Relaxed structures from a DFT study of an adlayer of EtCp on Rh(111)

They can include metastable forms and reference structures, such as a clean host or a free molecule. Learned potentials proposed many of the starting structures, and made any amorphous part.

A slab (C14H18Rh100), relaxed in rev-vdW-DF2 with the first 50 atoms held:
132
Lattice="13.4753 0 0 -6.7377 11.67 0 0 0 27.5" pbc="T T F"
Rh 0 1.556 6
Rh 2.695 1.556 6
Rh 5.39 1.556 6
Rh 8.085 1.556 6
Rh 10.78 1.556 6
Rh -1.347 3.89 6
Rh 1.348 3.89 6
Rh 4.043 3.89 6
Rh 6.738 3.89 6
Rh 9.433 3.89 6
Rh -2.695 6.224 6
Rh 0 6.224 6
Rh 2.695 6.224 6
Rh 5.39 6.224 6
Rh 8.085 6.224 6
Rh -4.043 8.558 6
Rh -1.347 8.558 6
Rh 1.348 8.558 6
Rh 4.043 8.558 6
Rh 6.738 8.558 6
Rh -5.39 10.892 6
Rh -2.695 10.892 6
Rh 0 10.892 6
Rh 2.695 10.892 6
Rh 5.39 10.892 6
Rh 1.348 0.778 8.2
Rh 4.043 0.778 8.2
Rh 6.738 0.778 8.2
Rh 9.433 0.778 8.2
Rh 12.128 0.778 8.2
Rh 0 3.112 8.2
Rh 2.695 3.112 8.2
Rh 5.39 3.112 8.2
Rh 8.085 3.112 8.2
Rh 10.78 3.112 8.2
Rh -1.347 5.446 8.2
Rh 1.348 5.446 8.2
Rh 4.043 5.446 8.2
Rh 6.738 5.446 8.2
Rh 9.433 5.446 8.2
Rh -2.695 7.78 8.2
Rh 0 7.78 8.2
Rh 2.695 7.78 8.2
Rh 5.39 7.78 8.2
Rh 8.085 7.78 8.2
Rh -4.043 10.114 8.2
Rh -1.347 10.114 8.2
Rh 1.348 10.114 8.2
Rh 4.043 10.114 8.2
Rh 6.738 10.114 8.2
Rh -1.333 2.331 10.369
Rh 1.34 2.336 10.369
Rh 4.03 2.332 10.36
Rh 6.737 2.334 10.354
Rh 9.444 2.329 10.357
Rh -2.688 4.666 10.355
Rh 0.003 4.687 10.384
Rh 2.689 4.677 10.37
Rh 5.384 4.672 10.352
Rh 8.085 4.669 10.354
Rh -4.038 7.005 10.358
Rh -1.33 6.995 10.375
Rh 1.348 7.001 10.378
Rh 4.034 7.005 10.368
Rh 6.733 7.015 10.363
Rh -5.395 9.349 10.37
Rh -2.688 9.331 10.361
Rh 0.015 9.323 10.373
Rh 2.689 9.331 10.369
Rh 5.382 9.347 10.381
Rh -4.057 11.663 10.373
Rh -1.347 11.665 10.356
Rh 1.354 11.665 10.355
Rh 4.063 11.658 10.379
Rh 6.737 11.668 10.378
Rh 2.73 1.568 12.515
Rh 5.397 1.559 12.527
Rh 8.075 1.567 12.521
Rh 10.752 1.577 12.515
Rh -1.368 3.89 12.527
Rh 1.349 3.867 12.516
Rh 4.057 3.886 12.525
Rh 6.738 3.89 12.523
Rh 9.419 3.893 12.524
Rh -2.714 6.212 12.521
Rh 5.396 6.21 12.525
Rh 8.084 6.218 12.527
Rh -4.031 8.544 12.516
Rh 6.737 8.521 12.515
Rh -1.374 8.569 12.512
Rh 4.056 8.566 12.512
Rh -2.678 10.887 12.519
Rh -0.002 10.918 12.519
Rh 2.681 10.907 12.519
Rh 0.001 1.565 12.611
Rh 2.7 6.202 12.607
Rh -0.014 6.213 12.748
Rh 1.353 8.577 12.669
Rh -5.371 10.88 12.674
Rh 5.374 10.9 12.745
C 0.057 0.961 14.635
C 2.184 6.497 14.637
C 1.235 0.069 14.676
C 2.096 7.968 14.662
C 0.713 8.361 14.711
C -5.955 10.376 14.715
C 12.334 0.089 14.773
C 0.788 5.991 14.78
C -0.097 7.128 14.75
C 6.044 10.39 14.759
H 2.831 10.924 14.839
H 10.722 1.509 14.933
H -1.451 4.134 14.882
H 2.21 0.404 15.036
H 1.071 3.882 15.046
H 2.921 8.592 15.007
H -1.113 7.123 15.149
H 0.348 9.31 15.108
H -5.369 9.538 15.096
H 0.083 1.897 15.203
H 2.985 5.996 15.195
H 5.48 9.551 15.171
C 11.122 0.633 15.492
C 0.547 4.719 15.555
C -0.907 4.358 15.823
C 3.258 11.326 15.783
H 9.176 0.156 16.318
H -1.446 5.178 16.321
H 11.49 1.055 16.45
H 3.6 10.475 16.392
H -0.98 3.471 16.469
H 1.074 4.842 16.523

A slab (C14H18Rh100), relaxed in rev-vdW-DF2 with the first 50 atoms held:
132
Lattice="13.4753 0 0 -6.7377 11.67 0 0 0 27.5" pbc="T T F"
Rh 0 1.556 6
Rh 2.695 1.556 6
Rh 5.39 1.556 6
Rh 8.085 1.556 6
Rh 10.78 1.556 6
Rh -1.347 3.89 6
Rh 1.348 3.89 6
Rh 4.043 3.89 6
Rh 6.738 3.89 6
Rh 9.433 3.89 6
Rh -2.695 6.224 6
Rh 0 6.224 6
Rh 2.695 6.224 6
Rh 5.39 6.224 6
Rh 8.085 6.224 6
Rh -4.043 8.558 6
Rh -1.347 8.558 6
Rh 1.348 8.558 6
Rh 4.043 8.558 6
Rh 6.738 8.558 6
Rh -5.39 10.892 6
Rh -2.695 10.892 6
Rh 0 10.892 6
Rh 2.695 10.892 6
Rh 5.39 10.892 6
Rh 1.348 0.778 8.2
Rh 4.043 0.778 8.2
Rh 6.738 0.778 8.2
Rh 9.433 0.778 8.2
Rh 12.128 0.778 8.2
Rh 0 3.112 8.2
Rh 2.695 3.112 8.2
Rh 5.39 3.112 8.2
Rh 8.085 3.112 8.2
Rh 10.78 3.112 8.2
Rh -1.347 5.446 8.2
Rh 1.348 5.446 8.2
Rh 4.043 5.446 8.2
Rh 6.738 5.446 8.2
Rh 9.433 5.446 8.2
Rh -2.695 7.78 8.2
Rh 0 7.78 8.2
Rh 2.695 7.78 8.2
Rh 5.39 7.78 8.2
Rh 8.085 7.78 8.2
Rh -4.043 10.114 8.2
Rh -1.347 10.114 8.2
Rh 1.348 10.114 8.2
Rh 4.043 10.114 8.2
Rh 6.738 10.114 8.2
Rh -0.002 0.007 10.356
Rh 2.695 0.013 10.358
Rh 5.394 0.006 10.352
Rh 8.089 0.026 10.38
Rh 10.778 0.016 10.375
Rh 1.346 2.344 10.369
Rh 4.046 2.349 10.378
Rh 6.748 2.33 10.373
Rh 9.434 2.334 10.376
Rh 12.115 2.329 10.379
Rh 0.004 4.657 10.37
Rh 2.698 4.666 10.38
Rh 5.385 4.659 10.381
Rh 8.088 4.658 10.365
Rh 10.776 4.659 10.37
Rh -1.339 6.992 10.359
Rh 1.366 6.987 10.377
Rh 4.029 6.99 10.376
Rh 6.728 6.991 10.363
Rh 9.433 6.996 10.352
Rh -5.391 9.336 10.354
Rh -2.693 9.335 10.353
Rh 0.007 9.337 10.356
Rh 2.696 9.344 10.355
Rh 5.386 9.335 10.357
Rh 0.007 1.538 12.525
Rh 2.694 1.516 12.518
Rh 5.388 1.531 12.518
Rh -1.326 3.9 12.513
Rh 6.731 3.898 12.508
Rh -2.699 6.244 12.525
Rh -0.027 6.244 12.515
Rh 5.418 6.249 12.514
Rh 8.092 6.24 12.523
Rh -4.041 8.56 12.523
Rh -1.354 8.562 12.523
Rh 1.351 8.572 12.521
Rh 4.048 8.571 12.525
Rh 6.743 8.563 12.527
Rh -5.387 10.883 12.525
Rh -2.698 10.878 12.523
Rh -0.015 10.875 12.518
Rh 2.7 10.861 12.507
Rh 5.409 10.879 12.523
Rh 1.336 3.882 12.613
Rh 9.445 3.915 12.592
Rh 10.787 1.541 12.703
Rh 8.067 1.552 12.723
Rh 4.053 3.877 12.685
Rh 2.686 6.236 12.741
C 9.504 3.391 14.63
C 1.862 4.149 14.642
C 10.095 1.097 14.737
C 10.628 2.431 14.693
C 8.278 2.58 14.704
C 3.218 3.56 14.682
C 4.184 4.623 14.722
C 8.609 1.18 14.798
C 2.037 5.621 14.775
C 3.449 5.903 14.761
H 1.56 8.437 14.847
H 0.024 6.385 14.899
H 5.808 0.819 15.018
H 3.402 2.546 15.043
H 1.055 10.868 15.007
H 10.63 0.238 15.147
H 11.613 2.709 15.073
H 7.332 2.996 15.055
H 5.198 4.53 15.116
H 1.053 3.663 15.201
H 9.563 4.348 15.16
H 3.899 6.812 15.165
C 0.975 6.432 15.478
C 7.811 0.152 15.57
C 1.321 7.882 15.779
C 6.386 0.567 15.928
H 0.473 8.394 16.257
H 0.751 5.904 16.427
H 2.197 7.967 16.441
H -0.88 11.413 16.429
H 1.634 11.606 16.5
H 6.373 1.44 16.599

A slab (C21H27Rh100), relaxed in rev-vdW-DF2 with the first 50 atoms held:
148
Lattice="13.4753 0 0 -6.7377 11.67 0 0 0 27.5" pbc="T T F"
Rh 0 1.556 6
Rh 2.695 1.556 6
Rh 5.39 1.556 6
Rh 8.085 1.556 6
Rh 10.78 1.556 6
Rh -1.347 3.89 6
Rh 1.348 3.89 6
Rh 4.043 3.89 6
Rh 6.738 3.89 6
Rh 9.433 3.89 6
Rh -2.695 6.224 6
Rh 0 6.224 6
Rh 2.695 6.224 6
Rh 5.39 6.224 6
Rh 8.085 6.224 6
Rh -4.043 8.558 6
Rh -1.347 8.558 6
Rh 1.348 8.558 6
Rh 4.043 8.558 6
Rh 6.738 8.558 6
Rh -5.39 10.892 6
Rh -2.695 10.892 6
Rh 0 10.892 6
Rh 2.695 10.892 6
Rh 5.39 10.892 6
Rh 1.348 0.778 8.2
Rh 4.043 0.778 8.2
Rh 6.738 0.778 8.2
Rh 9.433 0.778 8.2
Rh 12.128 0.778 8.2
Rh 0 3.112 8.2
Rh 2.695 3.112 8.2
Rh 5.39 3.112 8.2
Rh 8.085 3.112 8.2
Rh 10.78 3.112 8.2
Rh -1.347 5.446 8.2
Rh 1.348 5.446 8.2
Rh 4.043 5.446 8.2
Rh 6.738 5.446 8.2
Rh 9.433 5.446 8.2
Rh -2.695 7.78 8.2
Rh 0 7.78 8.2
Rh 2.695 7.78 8.2
Rh 5.39 7.78 8.2
Rh 8.085 7.78 8.2
Rh -4.043 10.114 8.2
Rh -1.347 10.114 8.2
Rh 1.348 10.114 8.2
Rh 4.043 10.114 8.2
Rh 6.738 10.114 8.2
Rh 5.394 0.001 10.352
Rh 8.092 0.006 10.352
Rh -1.338 2.333 10.365
Rh 1.339 2.337 10.365
Rh 4.034 2.335 10.353
Rh 9.439 2.342 10.368
Rh 6.739 2.358 10.378
Rh -0.002 4.686 10.384
Rh 2.696 4.677 10.368
Rh 5.402 4.666 10.367
Rh 8.082 4.671 10.376
Rh 10.774 4.665 10.365
Rh -1.34 6.987 10.375
Rh 1.347 7 10.376
Rh 4.044 6.998 10.373
Rh 6.747 7.005 10.377
Rh 9.423 6.998 10.375
Rh -5.395 9.346 10.364
Rh -2.69 9.327 10.355
Rh 0.015 9.323 10.366
Rh 2.688 9.33 10.364
Rh 5.385 9.344 10.379
Rh -4.056 11.663 10.37
Rh 4.062 11.66 10.379
Rh 6.736 11.668 10.377
Rh 5.374 1.545 12.521
Rh 8.075 1.529 12.507
Rh 2.72 1.567 12.509
Rh 10.763 1.568 12.508
Rh -1.36 3.886 12.521
Rh 1.348 3.868 12.513
Rh 4.037 3.877 12.515
Rh -2.684 6.233 12.507
Rh 5.366 6.229 12.508
Rh -4.027 8.57 12.51
Rh -1.37 8.575 12.507
Rh 4.052 8.571 12.508
Rh 6.735 8.551 12.503
Rh -2.679 10.886 12.517
Rh -0.004 10.906 12.512
Rh 2.682 10.899 12.515
Rh -0.001 1.567 12.612
Rh 9.431 3.878 12.609
Rh 2.696 6.202 12.607
Rh 6.725 3.871 12.743
Rh 8.089 6.242 12.687
Rh 1.352 8.576 12.671
Rh -5.369 10.889 12.675
Rh -0.011 6.213 12.761
Rh 5.37 10.9 12.759
C 0.053 0.96 14.635
C 8.925 4.197 14.637
C 2.191 6.503 14.636
C 1.241 0.079 14.671
C 8.774 5.668 14.676
C 7.372 5.993 14.718
C 2.099 7.976 14.661
C 0.715 8.364 14.713
C -5.933 10.381 14.713
C 12.339 0.073 14.78
C 7.553 3.63 14.77
C 6.617 4.724 14.755
C 0.797 5.993 14.784
C -0.092 7.129 14.756
C 6.066 10.378 14.761
H 7.861 1.506 14.9
H 5.328 1.822 14.89
H -1.41 4.123 14.879
H 2.835 10.888 14.904
H 2.214 0.425 15.029
H 10.707 1.457 14.976
H 9.566 6.327 15.039
H 2.925 8.601 15.001
H 1.093 3.889 15.073
H 6.96 6.924 15.112
H 0.346 9.313 15.107
H -5.334 9.553 15.097
H 0.073 1.893 15.207
H 9.734 3.734 15.217
H 5.604 4.668 15.16
H 2.991 6.008 15.202
H -1.104 7.125 15.163
H 5.509 9.534 15.175
C 11.136 0.594 15.531
C 7.37 2.314 15.488
C 0.564 4.728 15.573
C 5.94 1.909 15.812
C -0.889 4.357 15.832
C 3.301 11.258 15.841
H 5.917 0.93 16.312
H -1.44 5.177 16.318
H 9.243 0.05 16.444
H 7.955 2.381 16.428
H 3.688 10.392 16.399
H 11.518 1.019 16.482
H 5.444 2.642 16.467
H -0.962 3.474 16.483
H 1.083 4.865 16.544

A slab (C21H27Rh100), relaxed in rev-vdW-DF2 with the first 50 atoms held:
148
Lattice="13.4753 0 0 -6.7377 11.67 0 0 0 27.5" pbc="T T F"
Rh 0 1.556 6
Rh 2.695 1.556 6
Rh 5.39 1.556 6
Rh 8.085 1.556 6
Rh 10.78 1.556 6
Rh -1.347 3.89 6
Rh 1.348 3.89 6
Rh 4.043 3.89 6
Rh 6.738 3.89 6
Rh 9.433 3.89 6
Rh -2.695 6.224 6
Rh 0 6.224 6
Rh 2.695 6.224 6
Rh 5.39 6.224 6
Rh 8.085 6.224 6
Rh -4.043 8.558 6
Rh -1.347 8.558 6
Rh 1.348 8.558 6
Rh 4.043 8.558 6
Rh 6.738 8.558 6
Rh -5.39 10.892 6
Rh -2.695 10.892 6
Rh 0 10.892 6
Rh 2.695 10.892 6
Rh 5.39 10.892 6
Rh 1.348 0.778 8.2
Rh 4.043 0.778 8.2
Rh 6.738 0.778 8.2
Rh 9.433 0.778 8.2
Rh 12.128 0.778 8.2
Rh 0 3.112 8.2
Rh 2.695 3.112 8.2
Rh 5.39 3.112 8.2
Rh 8.085 3.112 8.2
Rh 10.78 3.112 8.2
Rh -1.347 5.446 8.2
Rh 1.348 5.446 8.2
Rh 4.043 5.446 8.2
Rh 6.738 5.446 8.2
Rh 9.433 5.446 8.2
Rh -2.695 7.78 8.2
Rh 0 7.78 8.2
Rh 2.695 7.78 8.2
Rh 5.39 7.78 8.2
Rh 8.085 7.78 8.2
Rh -4.043 10.114 8.2
Rh -1.347 10.114 8.2
Rh 1.348 10.114 8.2
Rh 4.043 10.114 8.2
Rh 6.738 10.114 8.2
Rh 5.384 -0.001 10.349
Rh 2.68 0.004 10.377
Rh 8.087 0.025 10.374
Rh 10.789 0.009 10.377
Rh 1.346 2.339 10.363
Rh 4.044 2.347 10.375
Rh 6.748 2.33 10.368
Rh 9.435 2.333 10.373
Rh 12.117 2.323 10.379
Rh 0.004 4.658 10.366
Rh 2.699 4.666 10.377
Rh 5.386 4.662 10.379
Rh 8.089 4.67 10.365
Rh 10.774 4.663 10.368
Rh -4.048 7.01 10.362
Rh -1.345 6.995 10.354
Rh 1.366 6.987 10.374
Rh 4.032 6.992 10.371
Rh 6.727 7.01 10.383
Rh -2.709 9.33 10.366
Rh 0.004 9.336 10.353
Rh 2.703 9.343 10.354
Rh 5.404 9.326 10.378
Rh 8.083 9.336 10.374
Rh -6.727 11.666 10.37
Rh 2.697 1.545 12.511
Rh 5.393 1.541 12.514
Rh 0.005 1.566 12.515
Rh -1.329 3.901 12.511
Rh 6.727 3.891 12.505
Rh -2.69 6.235 12.519
Rh -0.024 6.243 12.507
Rh 5.398 6.236 12.512
Rh 8.084 6.203 12.509
Rh -1.34 8.562 12.516
Rh 1.35 8.574 12.518
Rh 4.028 8.561 12.518
Rh -2.666 10.905 12.509
Rh -0.011 10.878 12.513
Rh 2.695 10.862 12.502
Rh 5.378 10.897 12.505
Rh 1.333 3.888 12.612
Rh 9.442 3.909 12.598
Rh -4.017 8.557 12.619
Rh 10.781 1.544 12.707
Rh 8.063 1.551 12.725
Rh 4.051 3.882 12.692
Rh 2.676 6.239 12.75
Rh 6.739 8.544 12.711
Rh -5.381 10.91 12.686
C 9.492 3.364 14.63
C 1.856 4.151 14.641
C 10.085 1.069 14.734
C 10.618 2.405 14.695
C 8.266 2.549 14.706
C 3.214 3.566 14.684
C 4.178 4.632 14.727
C 7.666 8.273 14.705
C -4.45 8.88 14.676
C 6.667 9.308 14.733
C -4.697 10.351 14.665
C -6.11 10.61 14.715
C 8.599 1.15 14.796
C 2.026 5.624 14.778
C 3.438 5.91 14.768
H -2.86 6.458 14.84
H 0.014 6.386 14.896
H 1.547 8.436 14.881
H 5.798 0.806 15.048
H 3.402 2.553 15.047
H 1.028 10.842 14.988
H 10.617 0.207 15.145
H 11.6 2.686 15.081
H 7.32 2.965 15.059
H 5.191 4.538 15.122
H 7.495 7.262 15.08
H 5.664 9.19 15.147
H -3.941 11.041 15.051
H -6.559 11.521 15.113
H 1.047 3.664 15.202
H 9.549 4.311 15.176
H 3.882 6.819 15.178
H -2.417 8.887 15.353
C 0.959 6.426 15.486
C 7.802 0.117 15.565
C -3.372 8.417 15.65
C -3.179 6.915 15.801
C 1.301 7.873 15.805
C 6.385 0.54 15.948
H 9.37 6.411 16.118
H 0.449 8.38 16.282
H 0.728 5.886 16.427
H -0.878 11.383 16.45
H -2.401 6.693 16.547
H 2.17 7.949 16.479
H 1.635 11.552 16.486
H 6.388 1.405 16.629
H -3.629 8.84 16.644

A slab (C21H27Rh100), relaxed in rev-vdW-DF2 with the first 50 atoms held:
148
Lattice="13.4753 0 0 -6.7377 11.67 0 0 0 27.5" pbc="T T F"
Rh 0 1.556 6
Rh 2.695 1.556 6
Rh 5.39 1.556 6
Rh 8.085 1.556 6
Rh 10.78 1.556 6
Rh -1.347 3.89 6
Rh 1.348 3.89 6
Rh 4.043 3.89 6
Rh 6.738 3.89 6
Rh 9.433 3.89 6
Rh -2.695 6.224 6
Rh 0 6.224 6
Rh 2.695 6.224 6
Rh 5.39 6.224 6
Rh 8.085 6.224 6
Rh -4.043 8.558 6
Rh -1.347 8.558 6
Rh 1.348 8.558 6
Rh 4.043 8.558 6
Rh 6.738 8.558 6
Rh -5.39 10.892 6
Rh -2.695 10.892 6
Rh 0 10.892 6
Rh 2.695 10.892 6
Rh 5.39 10.892 6
Rh 1.348 0.778 8.2
Rh 4.043 0.778 8.2
Rh 6.738 0.778 8.2
Rh 9.433 0.778 8.2
Rh 12.128 0.778 8.2
Rh 0 3.112 8.2
Rh 2.695 3.112 8.2
Rh 5.39 3.112 8.2
Rh 8.085 3.112 8.2
Rh 10.78 3.112 8.2
Rh -1.347 5.446 8.2
Rh 1.348 5.446 8.2
Rh 4.043 5.446 8.2
Rh 6.738 5.446 8.2
Rh 9.433 5.446 8.2
Rh -2.695 7.78 8.2
Rh 0 7.78 8.2
Rh 2.695 7.78 8.2
Rh 5.39 7.78 8.2
Rh 8.085 7.78 8.2
Rh -4.043 10.114 8.2
Rh -1.347 10.114 8.2
Rh 1.348 10.114 8.2
Rh 4.043 10.114 8.2
Rh 6.738 10.114 8.2
Rh 2.68 0.004 10.378
Rh 5.383 -0.001 10.35
Rh 8.086 0.022 10.376
Rh 10.788 0.006 10.371
Rh 1.347 2.34 10.364
Rh 4.046 2.347 10.376
Rh 6.749 2.331 10.365
Rh 9.432 2.336 10.375
Rh 12.124 2.33 10.364
Rh 0.003 4.658 10.366
Rh 2.699 4.667 10.377
Rh 5.387 4.661 10.38
Rh 8.095 4.669 10.374
Rh 10.767 4.664 10.378
Rh -4.048 7.011 10.361
Rh -1.345 6.996 10.353
Rh 1.365 6.988 10.374
Rh 4.032 6.992 10.371
Rh 6.729 7.009 10.382
Rh -2.71 9.331 10.365
Rh 0.003 9.336 10.353
Rh 2.703 9.341 10.351
Rh 5.404 9.325 10.378
Rh 8.082 9.337 10.374
Rh -6.727 11.666 10.37
Rh 2.698 1.547 12.511
Rh 5.396 1.538 12.513
Rh -0.003 1.57 12.516
Rh -1.33 3.904 12.511
Rh 6.727 3.889 12.502
Rh -2.691 6.244 12.517
Rh -0.024 6.245 12.506
Rh 5.398 6.236 12.511
Rh 8.084 6.215 12.505
Rh -1.342 8.564 12.517
Rh 1.346 8.572 12.516
Rh 4.028 8.56 12.517
Rh -2.667 10.908 12.512
Rh -0.017 10.882 12.52
Rh 2.694 10.861 12.505
Rh 5.372 10.902 12.508
Rh 10.789 1.545 12.605
Rh 1.329 3.89 12.612
Rh -4.021 8.559 12.62
Rh 8.082 1.533 12.725
Rh 4.051 3.881 12.69
Rh 9.44 3.906 12.694
Rh 2.677 6.24 12.749
Rh 6.736 8.546 12.713
Rh -5.383 10.913 12.685
C 10.272 1.843 14.637
C 1.852 4.162 14.64
C 8.901 1.271 14.744
C 7.962 2.364 14.743
C 10.117 3.313 14.686
C 3.206 3.567 14.681
C 8.714 3.634 14.723
C 4.179 4.625 14.724
C 7.653 8.277 14.707
C -4.459 8.875 14.678
C 6.66 9.318 14.733
C -4.697 10.347 14.665
C -6.109 10.615 14.714
C 2.034 5.635 14.777
C 3.448 5.909 14.765
H -2.927 6.435 14.834
H 0.024 6.393 14.921
H 1.518 8.457 14.859
H 3.386 2.552 15.041
H 2.559 10.838 14.972
H -3.937 11.033 15.048
H 10.907 3.971 15.055
H 5.192 4.523 15.12
H 8.301 4.562 15.119
H 7.475 7.269 15.087
H 5.655 9.208 15.147
H -6.554 11.529 15.111
H 11.091 1.372 15.196
H 6.951 2.29 15.151
H 1.04 3.681 15.2
H 3.9 6.815 15.174
H -2.424 8.865 15.348
H 0.876 11.303 15.262
C 1.919 11.623 15.431
C 0.977 6.442 15.495
C -3.382 8.404 15.65
C -3.202 6.9 15.804
C 1.317 7.894 15.794
H 9.357 6.407 16.163
H 0.479 8.394 16.302
H 0.766 5.911 16.446
H 2.212 7.982 16.432
H -2.397 6.676 16.521
H -3.631 8.832 16.644
C 8.95 0.031 16.937
H 10 0.3 17.128
H 8.314 0.788 17.421
H 2.017 10.731 17.419

A slab (C21H27Rh100), relaxed in rev-vdW-DF2 with the first 50 atoms held:
148
Lattice="13.4753 0 0 -6.7377 11.67 0 0 0 27.5" pbc="T T F"
Rh 0 1.556 6
Rh 2.695 1.556 6
Rh 5.39 1.556 6
Rh 8.085 1.556 6
Rh 10.78 1.556 6
Rh -1.347 3.89 6
Rh 1.348 3.89 6
Rh 4.043 3.89 6
Rh 6.738 3.89 6
Rh 9.433 3.89 6
Rh -2.695 6.224 6
Rh 0 6.224 6
Rh 2.695 6.224 6
Rh 5.39 6.224 6
Rh 8.085 6.224 6
Rh -4.043 8.558 6
Rh -1.347 8.558 6
Rh 1.348 8.558 6
Rh 4.043 8.558 6
Rh 6.738 8.558 6
Rh -5.39 10.892 6
Rh -2.695 10.892 6
Rh 0 10.892 6
Rh 2.695 10.892 6
Rh 5.39 10.892 6
Rh 1.348 0.778 8.2
Rh 4.043 0.778 8.2
Rh 6.738 0.778 8.2
Rh 9.433 0.778 8.2
Rh 12.128 0.778 8.2
Rh 0 3.112 8.2
Rh 2.695 3.112 8.2
Rh 5.39 3.112 8.2
Rh 8.085 3.112 8.2
Rh 10.78 3.112 8.2
Rh -1.347 5.446 8.2
Rh 1.348 5.446 8.2
Rh 4.043 5.446 8.2
Rh 6.738 5.446 8.2
Rh 9.433 5.446 8.2
Rh -2.695 7.78 8.2
Rh 0 7.78 8.2
Rh 2.695 7.78 8.2
Rh 5.39 7.78 8.2
Rh 8.085 7.78 8.2
Rh -4.043 10.114 8.2
Rh -1.347 10.114 8.2
Rh 1.348 10.114 8.2
Rh 4.043 10.114 8.2
Rh 6.738 10.114 8.2
Rh 2.68 0.001 10.374
Rh 8.087 0.027 10.376
Rh 10.787 0.012 10.376
Rh 1.342 2.348 10.38
Rh 4.04 2.341 10.367
Rh 6.748 2.331 10.369
Rh 9.436 2.333 10.374
Rh 12.118 2.322 10.381
Rh 0.008 4.654 10.372
Rh 2.695 4.666 10.373
Rh 5.391 4.664 10.371
Rh 8.09 4.67 10.367
Rh 10.777 4.662 10.367
Rh -4.045 7.011 10.371
Rh -1.342 6.995 10.354
Rh 1.37 6.986 10.374
Rh 4.036 6.995 10.371
Rh 6.734 7.003 10.37
Rh -5.389 9.337 10.373
Rh -2.718 9.325 10.375
Rh 0.002 9.335 10.351
Rh 2.699 9.344 10.354
Rh 5.4 9.334 10.364
Rh -6.721 11.667 10.378
Rh -1.355 11.668 10.352
Rh 2.691 1.541 12.512
Rh 5.385 1.543 12.516
Rh -0.002 1.556 12.521
Rh -1.332 3.897 12.51
Rh 6.717 3.898 12.511
Rh -2.681 6.23 12.518
Rh -0.023 6.239 12.502
Rh 5.407 6.239 12.514
Rh 8.088 6.2 12.513
Rh -1.332 8.558 12.509
Rh 1.341 8.572 12.511
Rh 4.034 8.57 12.519
Rh -2.671 10.907 12.505
Rh -0.011 10.879 12.514
Rh 2.69 10.864 12.504
Rh 5.377 10.902 12.508
Rh 4.05 3.872 12.588
Rh 9.446 3.91 12.593
Rh 6.716 8.559 12.594
Rh 10.777 1.545 12.713
Rh 8.059 1.555 12.726
Rh 1.34 3.897 12.717
Rh 2.708 6.247 12.726
Rh -4.032 8.537 12.723
Rh -5.38 10.897 12.714
C 9.505 3.392 14.63
C 3.58 4.081 14.628
C 7.14 8.866 14.631
C 10.071 1.092 14.741
C 10.62 2.421 14.7
C 8.269 2.593 14.701
C 2.182 3.599 14.701
C 1.303 4.737 14.744
C 3.502 5.551 14.699
C 8.454 8.203 14.701
C 7.416 10.318 14.7
C -4.635 10.516 14.741
C 8.586 1.19 14.798
C 2.128 5.975 14.8
C -3.97 9.184 14.797
H 5.771 0.835 15.049
H 7.327 3.024 15.044
H 4.346 6.154 15.04
H 8.559 7.171 15.045
H 0.845 7.694 15.023
H -1.839 9.443 15.013
H 1.009 10.887 15.032
H 1.925 2.611 15.089
H 11.605 2.689 15.087
H -2.261 6.924 15.056
H 3.239 8.582 15.056
H 6.687 11.033 15.087
H 10.592 0.225 15.154
H 4.374 3.55 15.167
H 9.571 4.345 15.168
H 0.293 4.716 15.159
H 6.284 8.442 15.17
H -4.15 11.403 15.155
C 7.781 0.176 15.586
C 1.652 7.181 15.584
C -2.684 9 15.578
C 6.366 0.614 15.956
C -2.355 7.559 15.958
C 2.74 8.183 15.96
H 1.176 6.799 16.51
H -1.396 7.513 16.494
H 2.305 9.037 16.5
H -2.777 9.606 16.502
H -0.89 11.484 16.504
H 1.61 11.635 16.515
H 6.373 1.512 16.593
H -3.129 7.124 16.609
H 3.506 7.727 16.606
